Relaxed structures from a DFT study of HCN adsorbed on bare Cu(111)

They can include metastable forms and reference structures, such as a clean host or a free molecule. Learned potentials proposed many of the starting structures, and made any amorphous part.

A slab (1 C, 64 Cu, 1 H and 1 N atoms), relaxed in r2SCAN+rVV10 with the first 32 atoms held:
67
Lattice="10.07 0 0 -5.035 8.7209 0 0 0 23" pbc="T T F"
Cu 0 1.454 5
Cu 2.518 1.454 5
Cu 5.035 1.454 5
Cu 7.553 1.454 5
Cu -1.259 3.634 5
Cu 1.259 3.634 5
Cu 3.776 3.634 5
Cu 6.294 3.634 5
Cu -2.518 5.814 5
Cu 0 5.814 5
Cu 2.518 5.814 5
Cu 5.035 5.814 5
Cu -3.776 7.994 5
Cu -1.259 7.994 5
Cu 1.259 7.994 5
Cu 3.776 7.994 5
Cu 1.259 0.727 7.056
Cu 3.776 0.727 7.056
Cu 6.294 0.727 7.056
Cu 8.811 0.727 7.056
Cu 0 2.907 7.056
Cu 2.518 2.907 7.056
Cu 5.035 2.907 7.056
Cu 7.553 2.907 7.056
Cu -1.259 5.087 7.056
Cu 1.259 5.087 7.056
Cu 3.776 5.087 7.056
Cu 6.294 5.087 7.056
Cu -2.518 7.267 7.056
Cu 0 7.267 7.056
Cu 2.518 7.267 7.056
Cu 5.035 7.267 7.056
Cu 2.482 0.018 9.09
Cu 4.997 0.019 9.089
Cu 7.516 0.02 9.096
Cu 10.034 0.021 9.099
Cu 1.222 2.201 9.094
Cu 3.738 2.219 9.127
Cu 6.258 2.201 9.092
Cu 8.775 2.202 9.096
Cu -0.037 4.384 9.088
Cu 2.496 4.373 9.127
Cu 4.982 4.374 9.127
Cu 7.517 4.384 9.089
Cu -1.296 6.562 9.093
Cu 1.219 6.561 9.088
Cu 3.74 6.561 9.094
Cu 6.261 6.562 9.09
Cu -0.052 1.478 11.132
Cu 2.454 1.457 11.107
Cu 5.007 1.456 11.108
Cu 7.512 1.477 11.129
Cu -1.305 3.662 11.13
Cu 1.182 3.656 11.108
Cu 6.277 3.657 11.108
Cu -2.56 5.842 11.126
Cu -0.049 5.842 11.123
Cu 2.46 5.869 11.108
Cu 5 5.867 11.107
Cu -3.822 8.02 11.133
Cu -1.304 8.017 11.125
Cu 1.212 8.02 11.13
Cu 3.729 8.027 11.132
Cu 3.731 3.66 11.265
N 3.719 3.666 13.199
C 3.711 3.673 14.348
H 3.704 3.679 15.415

A slab (1 C, 64 Cu, 1 H and 1 N atoms), relaxed in r2SCAN+rVV10 with the first 32 atoms held:
67
Lattice="10.07 0 0 -5.035 8.7209 0 0 0 23" pbc="T T F"
Cu 0 1.454 5
Cu 2.518 1.454 5
Cu 5.035 1.454 5
Cu 7.553 1.454 5
Cu -1.259 3.634 5
Cu 1.259 3.634 5
Cu 3.776 3.634 5
Cu 6.294 3.634 5
Cu -2.518 5.814 5
Cu 0 5.814 5
Cu 2.518 5.814 5
Cu 5.035 5.814 5
Cu -3.776 7.994 5
Cu -1.259 7.994 5
Cu 1.259 7.994 5
Cu 3.776 7.994 5
Cu 1.259 0.727 7.056
Cu 3.776 0.727 7.056
Cu 6.294 0.727 7.056
Cu 8.811 0.727 7.056
Cu 0 2.907 7.056
Cu 2.518 2.907 7.056
Cu 5.035 2.907 7.056
Cu 7.553 2.907 7.056
Cu -1.259 5.087 7.056
Cu 1.259 5.087 7.056
Cu 3.776 5.087 7.056
Cu 6.294 5.087 7.056
Cu -2.518 7.267 7.056
Cu 0 7.267 7.056
Cu 2.518 7.267 7.056
Cu 5.035 7.267 7.056
Cu 2.48 0.024 9.088
Cu 5.014 0.012 9.127
Cu 7.5 0.013 9.126
Cu 10.035 0.023 9.089
Cu 1.222 2.202 9.093
Cu 3.737 2.201 9.089
Cu 6.257 2.201 9.094
Cu 8.778 2.202 9.09
Cu -0.035 4.379 9.09
Cu 2.479 4.379 9.089
Cu 4.998 4.381 9.096
Cu 7.516 4.381 9.099
Cu -1.295 6.562 9.094
Cu 1.221 6.58 9.126
Cu 3.74 6.561 9.092
Cu 6.257 6.563 9.096
Cu -0.043 1.481 11.125
Cu 2.468 1.482 11.123
Cu 4.977 1.508 11.108
Cu 7.517 1.507 11.107
Cu -1.304 3.66 11.133
Cu 1.213 3.657 11.125
Cu 3.729 3.66 11.13
Cu 6.246 3.667 11.132
Cu -2.57 5.839 11.132
Cu -0.064 5.818 11.107
Cu 2.489 5.816 11.107
Cu 4.994 5.838 11.129
Cu -3.823 8.022 11.13
Cu -1.335 8.017 11.109
Cu 3.76 8.018 11.107
Cu 1.213 8.021 11.265
N 1.223 8.021 13.199
C 1.239 8.02 14.348
H 1.255 8.018 15.415

A slab (1 C, 64 Cu, 1 H and 1 N atoms), relaxed in rev-vdW-DF2 with the first 32 atoms held:
67
Lattice="10.204 0 0 -5.102 8.8369 0 0 0 23.3059" pbc="T T F"
Cu 0 1.473 5.066
Cu 2.551 1.473 5.066
Cu 5.102 1.473 5.066
Cu 7.653 1.473 5.066
Cu -1.276 3.682 5.066
Cu 1.276 3.682 5.066
Cu 3.826 3.682 5.066
Cu 6.378 3.682 5.066
Cu -2.551 5.891 5.066
Cu 0 5.891 5.066
Cu 2.551 5.891 5.066
Cu 5.102 5.891 5.066
Cu -3.826 8.1 5.066
Cu -1.276 8.1 5.066
Cu 1.276 8.1 5.066
Cu 3.826 8.1 5.066
Cu 1.276 0.737 7.15
Cu 3.826 0.737 7.15
Cu 6.378 0.737 7.15
Cu 8.928 0.737 7.15
Cu 0 2.946 7.15
Cu 2.551 2.946 7.15
Cu 5.102 2.946 7.15
Cu 7.653 2.946 7.15
Cu -1.276 5.155 7.15
Cu 1.276 5.155 7.15
Cu 3.826 5.155 7.15
Cu 6.378 5.155 7.15
Cu -2.551 7.364 7.15
Cu 0 7.364 7.15
Cu 2.552 7.364 7.15
Cu 5.102 7.364 7.15
Cu 2.506 0.011 9.193
Cu 5.072 0.021 9.211
Cu 7.629 0.025 9.21
Cu 10.164 0.011 9.201
Cu 1.243 2.231 9.219
Cu 3.799 2.221 9.21
Cu 6.354 2.231 9.223
Cu 8.905 2.248 9.24
Cu -2.553 4.433 9.235
Cu -0.017 4.441 9.208
Cu 2.515 4.439 9.237
Cu 5.083 4.439 9.21
Cu -1.302 6.646 9.219
Cu 1.242 6.64 9.244
Cu 6.336 6.644 9.202
Cu 3.761 6.631 9.252
Cu 3.835 3.679 11.244
Cu -0.048 1.454 11.261
Cu 2.535 1.459 11.259
Cu 5.078 1.502 11.288
Cu 7.624 1.514 11.28
Cu 1.274 3.581 11.291
Cu 6.363 3.71 11.282
Cu -2.634 5.933 11.269
Cu 5.05 5.907 11.273
Cu -0.137 6.01 11.292
Cu -3.883 8.119 11.269
Cu 3.775 8.119 11.271
Cu -1.34 8.164 11.261
Cu 1.236 8.175 11.25
Cu -1.261 3.729 11.377
Cu 2.489 5.915 11.399
N 1.241 5.167 12.729
C 0.127 4.551 12.808
H -0.351 4.291 13.767

A slab (1 C, 64 Cu, 1 H and 1 N atoms), relaxed in vdW-DF2 with the first 32 atoms held:
67
Lattice="10.6168 0 0 -5.3084 9.1944 0 0 0 24.2489" pbc="T T F"
Cu 0 1.533 5.271
Cu 2.655 1.533 5.271
Cu 5.308 1.533 5.271
Cu 7.963 1.533 5.271
Cu -1.327 3.831 5.271
Cu 1.327 3.831 5.271
Cu 3.981 3.831 5.271
Cu 6.636 3.831 5.271
Cu -2.655 6.13 5.271
Cu 0 6.13 5.271
Cu 2.655 6.13 5.271
Cu 5.308 6.13 5.271
Cu -3.981 8.428 5.271
Cu -1.327 8.428 5.271
Cu 1.327 8.428 5.271
Cu 3.981 8.428 5.271
Cu 1.327 0.766 7.439
Cu 3.981 0.766 7.439
Cu 6.636 0.766 7.439
Cu 9.289 0.766 7.439
Cu 0 3.065 7.439
Cu 2.655 3.065 7.439
Cu 5.308 3.065 7.439
Cu 7.963 3.065 7.439
Cu -1.327 5.363 7.439
Cu 1.327 5.363 7.439
Cu 3.981 5.363 7.439
Cu 6.636 5.363 7.439
Cu -2.655 7.662 7.439
Cu 0 7.662 7.439
Cu 2.655 7.662 7.439
Cu 5.308 7.662 7.439
Cu 2.632 0.012 9.588
Cu 5.285 0.013 9.586
Cu 7.94 0.013 9.588
Cu 10.595 0.013 9.588
Cu 1.305 2.309 9.583
Cu 3.959 2.31 9.585
Cu 6.613 2.312 9.588
Cu 9.267 2.311 9.588
Cu -0.024 4.611 9.583
Cu 2.632 4.614 9.591
Cu 5.287 4.611 9.587
Cu 7.94 4.61 9.588
Cu -1.351 6.91 9.585
Cu 1.307 6.908 9.593
Cu 3.958 6.908 9.594
Cu 6.613 6.909 9.587
Cu -0.021 1.546 11.744
Cu 2.632 1.546 11.742
Cu 5.286 1.545 11.743
Cu 7.94 1.547 11.743
Cu -1.349 3.844 11.743
Cu 1.301 3.838 11.725
Cu 3.963 3.839 11.733
Cu 6.615 3.843 11.743
Cu -2.676 6.143 11.743
Cu -0.028 6.142 11.732
Cu 5.291 6.141 11.739
Cu -4.003 8.442 11.742
Cu -1.35 8.441 11.742
Cu 1.303 8.445 11.739
Cu 3.961 8.445 11.74
Cu 2.633 6.144 11.756
N 2.442 5.842 14.898
C 1.831 4.934 15.267
H 1.266 4.092 15.596

A slab (1 C, 64 Cu, 1 H and 1 N atoms), relaxed in RPBE with the first 32 atoms held:
67
Lattice="10.3882 0 0 -5.1941 8.9965 0 0 0 23.7268" pbc="T T F"
Cu 0 1.5 5.158
Cu 2.598 1.5 5.158
Cu 5.194 1.5 5.158
Cu 7.792 1.5 5.158
Cu -1.299 3.749 5.158
Cu 1.299 3.749 5.158
Cu 3.895 3.749 5.158
Cu 6.493 3.749 5.158
Cu -2.598 5.998 5.158
Cu 0 5.998 5.158
Cu 2.598 5.998 5.158
Cu 5.194 5.998 5.158
Cu -3.895 8.247 5.158
Cu -1.299 8.247 5.158
Cu 1.299 8.247 5.158
Cu 3.895 8.247 5.158
Cu 1.299 0.75 7.279
Cu 3.895 0.75 7.279
Cu 6.493 0.75 7.279
Cu 9.089 0.75 7.279
Cu 0 2.999 7.279
Cu 2.598 2.999 7.279
Cu 5.194 2.999 7.279
Cu 7.792 2.999 7.279
Cu -1.299 5.248 7.279
Cu 1.299 5.248 7.279
Cu 3.895 5.248 7.279
Cu 6.493 5.248 7.279
Cu -2.598 7.497 7.279
Cu 0 7.497 7.279
Cu 2.598 7.497 7.279
Cu 5.194 7.497 7.279
Cu 2.551 0.012 9.357
Cu 5.162 0.022 9.373
Cu 7.766 0.026 9.373
Cu 10.347 0.012 9.364
Cu 1.265 2.277 9.387
Cu 3.867 2.262 9.372
Cu 6.468 2.271 9.385
Cu 9.065 2.288 9.402
Cu -2.6 4.514 9.397
Cu -0.018 4.522 9.369
Cu 2.558 4.52 9.405
Cu 5.174 4.52 9.373
Cu 3.825 6.75 9.419
Cu -1.323 6.764 9.387
Cu 1.263 6.759 9.411
Cu 6.449 6.765 9.365
Cu 3.903 3.744 11.437
Cu 1.257 8.323 11.442
Cu -0.048 1.482 11.457
Cu 2.578 1.488 11.452
Cu 5.169 1.529 11.481
Cu 7.76 1.542 11.474
Cu 1.286 3.654 11.501
Cu 6.477 3.777 11.475
Cu -2.682 6.041 11.464
Cu 5.14 6.014 11.467
Cu -0.14 6.105 11.501
Cu -3.954 8.267 11.463
Cu -1.364 8.309 11.454
Cu 3.842 8.266 11.466
Cu -1.28 3.799 11.568
Cu 2.522 6.016 11.607
C 0.163 4.653 13.043
N 1.28 5.271 13.002
H -0.337 4.372 13.983

The free adsorbate (1 C, 1 H and 1 N atoms), relaxed in rev-vdW-DF2:
3
pbc="F F F"
C -0.023 -0.013 -0.001
N 0.979 0.559 0.057
H -0.955 -0.546 -0.056

The free adsorbate (1 C, 1 H and 1 N atoms), relaxed in vdW-DF2:
3
pbc="F F F"
C -0.026 -0.015 -0.002
N 0.975 0.557 0.057
H -0.949 -0.542 -0.055

The free adsorbate (1 C, 1 H and 1 N atoms), relaxed in RPBE:
3
pbc="F F F"
C -0.025 -0.014 -0.001
N 0.982 0.561 0.057
H -0.958 -0.547 -0.056
